Relaxed crystal structures

ScTa2O6 (P321), relaxed in r2SCAN:
{"group": "P321", "cell": {"a": 8.858, "c": 4.58}, "sites": [["Sc", "1a", 0, 0, 0], ["Sc", "2d", "1/3", "2/3", 0.4942], ["Ta", "3e", 0.6423, 0, 0], ["Ta", "3f", 0.3097, 0, 0.5], ["O", "6g", 0.1006, 0.5382, 0.743], ["O", "6g", 0.1099, 0.8752, 0.7661], ["O", "6g", 0.2066, 0.7778, 0.2619]]}

Ta4O5 (Cmmm), relaxed in r2SCAN:
{"group": "Cmmm", "cell": {"a": 4.209, "b": 12.718, "c": 4.107}, "sites": [["Ta", "2b", 0.5, 0, 0], ["Ta", "2d", 0, 0, 0.5], ["Ta", "4i", 0, 0.1572, 0], ["O", "2c", 0.5, 0, 0.5], ["O", "4i", 0, 0.3317, 0], ["O", "4j", 0, 0.1632, 0.5]]}

Ta2O3 (P4/mmm), relaxed in r2SCAN:
{"group": "P4/mmm", "cell": {"a": 4.076, "c": 8.32}, "sites": [["Ta", "2f", 0, 0.5, 0], ["Ta", "2g", 0, 0, 0.2701], ["O", "1c", 0.5, 0.5, 0], ["O", "4i", 0, 0.5, 0.2533], ["O", "1b", 0, 0, 0.5]]}

Ta14O17 (I4/mmm), relaxed in r2SCAN:
{"group": "I4/mmm", "cell": {"a": 5.867, "c": 24.77}, "sites": [["Ta", "4e", 0, 0, 0.0772], ["Ta", "4e", 0, 0, 0.2508], ["Ta", "4e", 0, 0, 0.4161], ["Ta", "16m", 0.2517, 0.2517, 0.163], ["O", "2a", 0, 0, 0], ["O", "8f", 0.25, 0.25, 0.25], ["O", "8g", 0, 0.5, 0.1677], ["O", "16m", 0.2511, 0.2511, 0.0804]]}

Ta10O11 (P4/mmm), relaxed in r2SCAN:
{"group": "P4/mmm", "cell": {"a": 4.165, "c": 15.644}, "sites": [["Ta", "2f", 0, 0.5, 0], ["Ta", "2g", 0, 0, 0.1333], ["Ta", "4i", 0, 0.5, 0.2734], ["Ta", "2g", 0, 0, 0.4014], ["O", "1c", 0.5, 0.5, 0], ["O", "4i", 0, 0.5, 0.1344], ["O", "2h", 0.5, 0.5, 0.2632], ["O", "4i", 0, 0.5, 0.403]]}

Sc2Ta7O2 (I4/mmm), relaxed in r2SCAN:
{"group": "I4/mmm", "cell": {"a": 3.266, "c": 32.532}, "sites": [["Ta", "2a", 0, 0, 0], ["Ta", "4e", 0, 0, 0.4475], ["Ta", "4e", 0, 0, 0.104], ["Ta", "4e", 0, 0, 0.3488], ["Sc", "4e", 0, 0, 0.2124], ["O", "4e", 0, 0, 0.2797]]}

Ta21O25 (Cmmm), relaxed in r2SCAN:
{"group": "Cmmm", "cell": {"a": 5.865, "b": 17.592, "c": 12.293}, "sites": [["Ta", "2a", 0, 0, 0], ["Ta", "4i", 0, 0.3341, 0], ["Ta", "16r", 0.2522, 0.0842, 0.1746], ["Ta", "8m", 0.25, 0.25, 0.1766], ["Ta", "4k", 0, 0, 0.3458], ["Ta", "8n", 0, 0.3334, 0.3371], ["O", "8p", 0.2495, 0.0831, 0], ["O", "4e", 0.25, 0.25, 0], ["O", "4l", 0, 0.5, 0.1655], ["O", "8n", 0, 0.1668, 0.1653], ["O", "16r", 0.251, 0.0836, 0.3409], ["O", "8m", 0.25, 0.25, 0.3437], ["O", "2d", 0, 0, 0.5]]}

Ta28O33 (P4/mmm), relaxed in r2SCAN:
{"group": "P4/mmm", "cell": {"a": 8.294, "c": 12.181}, "sites": [["Ta", "1a", 0, 0, 0], ["Ta", "2f", 0, 0.5, 0], ["Ta", "1c", 0.5, 0.5, 0], ["Ta", "8s", 0.252, 0, 0.176], ["Ta", "8t", 0.2506, 0.5, 0.1781], ["Ta", "2g", 0, 0, 0.3458], ["Ta", "4i", 0, 0.5, 0.34], ["Ta", "2h", 0.5, 0.5, 0.3441], ["O", "4l", 0.2499, 0, 0], ["O", "4n", 0.2501, 0.5, 0], ["O", "8r", 0.2502, 0.2502, 0.1668], ["O", "8s", 0.2512, 0, 0.3434], ["O", "8t", 0.2497, 0.5, 0.3465], ["O", "1b", 0, 0, 0.5]]}

Ta28O33 (Cmmm), relaxed in r2SCAN:
{"group": "Cmmm", "cell": {"a": 4.189, "b": 88.473, "c": 4.151}, "sites": [["Ta", "4i", 0, 0.0216, 0], ["Ta", "4i", 0, 0.4541, 0], ["Ta", "4i", 0, 0.0696, 0], ["Ta", "4i", 0, 0.4055, 0], ["Ta", "4i", 0, 0.1163, 0], ["Ta", "4i", 0, 0.3561, 0], ["Ta", "4i", 0, 0.1658, 0], ["Ta", "4i", 0, 0.3099, 0], ["Ta", "4i", 0, 0.2143, 0], ["Ta", "4i", 0, 0.2638, 0], ["Ta", "4j", 0, 0.0459, 0.5], ["Ta", "4j", 0, 0.0943, 0.5], ["Ta", "4j", 0, 0.3341, 0.5], ["Ta", "4j", 0, 0.2858, 0.5], ["O", "2a", 0, 0, 0], ["O", "4i", 0, 0.4771, 0], ["O", "4i", 0, 0.4296, 0], ["O", "4i", 0, 0.3815, 0], ["O", "4i", 0, 0.1418, 0], ["O", "4i", 0, 0.1901, 0], ["O", "4i", 0, 0.2383, 0], ["O", "4j", 0, 0.0229, 0.5], ["O", "4j", 0, 0.4533, 0.5], ["O", "4j", 0, 0.0702, 0.5], ["O", "4j", 0, 0.407, 0.5], ["O", "4j", 0, 0.1173, 0.5], ["O", "4j", 0, 0.3571, 0.5], ["O", "4j", 0, 0.1672, 0.5], ["O", "4j", 0, 0.3099, 0.5], ["O", "4j", 0, 0.213, 0.5], ["O", "4j", 0, 0.2628, 0.5]]}

Ta28O33 (Amm2), relaxed in r2SCAN:
{"group": "Amm2", "cell": {"a": 16.585, "b": 4.204, "c": 21.499}, "sites": [["Ta", "2a", 0, 0, 0.9774], ["Ta", "4c", 0.2479, 0, -0.0022], ["Ta", "2b", 0.5, 0, -0.002], ["Ta", "2a", 0, 0, 0.6141], ["Ta", "4c", 0.2476, 0, 0.5994], ["Ta", "2b", 0.5, 0, 0.5984], ["Ta", "2a", 0, 0, 0.3948], ["Ta", "4c", 0.2514, 0, 0.3964], ["Ta", "2b", 0.5, 0, 0.3966], ["Ta", "4c", 0.1222, 0, 0.1039], ["Ta", "4c", 0.3741, 0, 0.0979], ["Ta", "4c", 0.1297, 0, 0.8958], ["Ta", "4c", 0.3746, 0, 0.8983], ["Ta", "2a", 0, 0, 0.1978], ["Ta", "4c", 0.2513, 0, 0.1904], ["Ta", "2b", 0.5, 0, 0.1889], ["Ta", "2a", 0, 0, 0.8089], ["Ta", "4c", 0.2514, 0, 0.8048], ["Ta", "2b", 0.5, 0, 0.8061], ["O", "2a", 0, 0, 0.0673], ["O", "2a", 0, 0, 0.4918], ["O", "4c", 0.2488, 0, 0.4982], ["O", "2b", 0.5, 0, 0.4978], ["O", "4c", 0.124, 0, -0.0037], ["O", "4c", 0.3745, 0, -0.002], ["O", "4c", 0.1206, 0, 0.5928], ["O", "4c", 0.3738, 0, 0.5929], ["O", "4c", 0.127, 0, 0.398], ["O", "4c", 0.3756, 0, 0.4027], ["O", "2a", 0, 0, 0.7074], ["O", "4c", 0.2512, 0, 0.6992], ["O", "2b", 0.5, 0, 0.6983], ["O", "2a", 0, 0, 0.2978], ["O", "4c", 0.2525, 0, 0.2968], ["O", "2b", 0.5, 0, 0.2968], ["O", "4c", 0.1266, 0, 0.198], ["O", "4c", 0.3755, 0, 0.1928], ["O", "4c", 0.1257, 0, 0.8014], ["O", "4c", 0.3756, 0, 0.8028]]}

Ta19O20 (Cmmm), relaxed in r2SCAN:
{"group": "Cmmm", "cell": {"a": 4.205, "b": 54.926, "c": 4.186}, "sites": [["Ta", "2a", 0, 0, 0], ["Ta", "4i", 0, 0.4616, 0], ["Ta", "4i", 0, 0.0765, 0], ["Ta", "4i", 0, 0.3847, 0], ["Ta", "4i", 0, 0.1526, 0], ["Ta", "4i", 0, 0.3072, 0], ["Ta", "4i", 0, 0.2276, 0], ["Ta", "4j", 0, 0.0384, 0.5], ["Ta", "4j", 0, 0.1152, 0.5], ["Ta", "4j", 0, 0.1925, 0.5], ["O", "2b", 0.5, 0, 0], ["O", "2d", 0, 0, 0.5], ["O", "4i", 0, 0.4232, 0], ["O", "4i", 0, 0.3463, 0], ["O", "4i", 0, 0.2686, 0], ["O", "4j", 0, 0.4618, 0.5], ["O", "4j", 0, 0.0768, 0.5], ["O", "4j", 0, 0.3852, 0.5], ["O", "4j", 0, 0.1533, 0.5], ["O", "4j", 0, 0.3099, 0.5], ["O", "4j", 0, 0.2294, 0.5]]}

Ta19O20 (I41/amd), relaxed in r2SCAN:
{"group": "I4_1/amd", "origin": 1, "cell": {"a": 4.195, "c": 109.838}, "sites": [["Ta", "4a", 0, 0, 0], ["Ta", "8e", 0, 0, 0.2308], ["Ta", "8e", 0, 0, 0.2692], ["Ta", "8e", 0, 0, 0.0382], ["Ta", "8e", 0, 0, 0.1924], ["Ta", "8e", 0, 0, 0.3076], ["Ta", "8e", 0, 0, 0.0763], ["Ta", "8e", 0, 0, 0.1536], ["Ta", "8e", 0, 0, 0.3463], ["Ta", "8e", 0, 0, 0.1138], ["O", "8e", 0, 0, 0.25], ["O", "8e", 0, 0, 0.4809], ["O", "8e", 0, 0, 0.2116], ["O", "8e", 0, 0, 0.2884], ["O", "8e", 0, 0, 0.4426], ["O", "8e", 0, 0, 0.1731], ["O", "8e", 0, 0, 0.3267], ["O", "8e", 0, 0, 0.4049], ["O", "8e", 0, 0, 0.1343], ["O", "8e", 0, 0, 0.3647]]}
